Relaxed structures from a DFT study of gaseous Ta(NtBu)(NEtMe)2; name: (tert-butylimido)bis(ethylmethylamido)tantalum

They can include metastable forms and fragments. An ion may have rearranged or come apart. Learned potentials proposed many of the starting structures.

The neutral form of Ta(NtBu)(NEtMe)2 (10 C, 25 H, 3 N and 1 Ta atoms, doublet), relaxed in ωB97X-D3(BJ):
39
pbc="F F F"
Ta -0.508 0.226 -0.167
C 2.661 0.397 2.204
C 2.589 0.179 0.684
C 3.353 1.299 -0.038
C 3.201 -1.185 0.328
N 1.213 0.203 0.26
H 3.705 0.397 2.559
H 2.116 -0.404 2.729
H 2.202 1.362 2.472
H 4.414 1.313 0.262
H 2.908 2.278 0.2
H 3.3 1.156 -1.128
H 3.169 -1.347 -0.759
H 2.634 -1.994 0.814
H 4.251 -1.245 0.659
C -4.145 0.734 1.503
C -3.133 -0.386 1.261
N -1.739 0.026 1.402
C -1.326 0.177 2.79
H -5.176 0.363 1.39
H -4.047 1.153 2.516
H -3.992 1.557 0.785
H -3.286 -0.799 0.247
H -3.334 -1.228 1.951
H -0.259 0.434 2.84
H -1.888 0.976 3.306
H -1.481 -0.763 3.354
C 1.153 -0.949 -3.045
C -0.303 -0.584 -3.283
N -0.964 -0.115 -2.08
C -2.365 0.212 -2.295
H 1.621 -1.296 -3.979
H 1.236 -1.748 -2.293
H 1.716 -0.082 -2.668
H -0.371 0.197 -4.067
H -0.849 -1.464 -3.68
H -2.816 0.648 -1.381
H -2.49 0.974 -3.086
H -2.972 -0.673 -2.569

The cation of Ta(NtBu)(NEtMe)2 (10 C, 25 H, 3 N and 1 Ta atoms, charge +1, singlet), relaxed in ωB97X-D3(BJ):
39
pbc="F F F"
Ta 0.076 -0.948 0
C -0.547 2.733 -0.649
C -0.84 1.606 -1.648
C -2.35 1.477 -1.888
C -0.103 1.846 -2.972
N -0.37 0.36 -1.072
H 0.533 2.797 -0.443
H -0.879 3.702 -1.05
H -1.071 2.554 0.303
H -2.566 0.642 -2.572
H -2.747 2.399 -2.34
H -2.884 1.308 -0.939
H -0.445 2.783 -3.436
H -0.291 1.021 -3.676
H 0.982 1.921 -2.806
C 1.484 -3.178 0.831
C 2.581 -2.148 0.552
N 2.006 -0.946 -0.064
C 2.985 -0.025 -0.621
H 0.921 -3.433 -0.097
H 1.902 -4.135 1.171
H 0.791 -2.853 1.629
H 3.32 -2.584 -0.141
H 3.112 -1.895 1.486
H 3.604 -0.529 -1.382
H 2.467 0.823 -1.087
H 3.652 0.354 0.171
C -2.333 -1.546 0.83
C -1.85 -0.497 1.848
N -0.389 -0.388 1.814
C 0.198 0.479 2.817
H -3.423 -1.674 0.878
H -2.195 -1.24 -0.238
H -1.902 -2.545 1.033
H -2.161 -0.839 2.85
H -2.341 0.475 1.656
H -0.166 1.517 2.715
H 1.291 0.483 2.707
H -0.051 0.124 3.831

The anion of Ta(NtBu)(NEtMe)2 (10 C, 25 H, 3 N and 1 Ta atoms, charge -1, singlet), relaxed in ωB97X-D3(BJ):
39
pbc="F F F"
Ta -0.785 0.116 -0.367
C 2.385 0.716 1.973
C 2.314 0.338 0.48
C 3.017 1.431 -0.348
C 3.035 -1.006 0.267
N 0.95 0.226 0.073
H 3.428 0.81 2.327
H 1.874 -0.051 2.576
H 1.869 1.676 2.137
H 4.074 1.558 -0.047
H 2.488 2.388 -0.221
H 2.984 1.17 -1.418
H 3.006 -1.282 -0.799
H 2.516 -1.797 0.832
H 4.091 -0.963 0.593
C -1.328 -0.178 3.559
C -1.616 0.879 2.486
N -2.053 0.331 1.215
C -3.417 -0.142 1.231
H -0.974 0.294 4.493
H -2.223 -0.774 3.803
H -0.552 -0.868 3.194
H -0.7 1.463 2.312
H -2.374 1.598 2.87
H -3.687 -0.587 0.259
H -3.595 -0.932 1.989
H -4.14 0.68 1.435
C 0.916 -1.028 -3.197
C -0.563 -0.78 -3.461
N -1.261 -0.292 -2.299
C -2.661 -0.047 -2.564
H 1.416 -1.408 -4.105
H 1.041 -1.756 -2.381
H 1.409 -0.099 -2.875
H -0.669 -0.057 -4.301
H -1.034 -1.724 -3.819
H -3.159 0.397 -1.683
H -2.81 0.678 -3.392
H -3.215 -0.976 -2.826
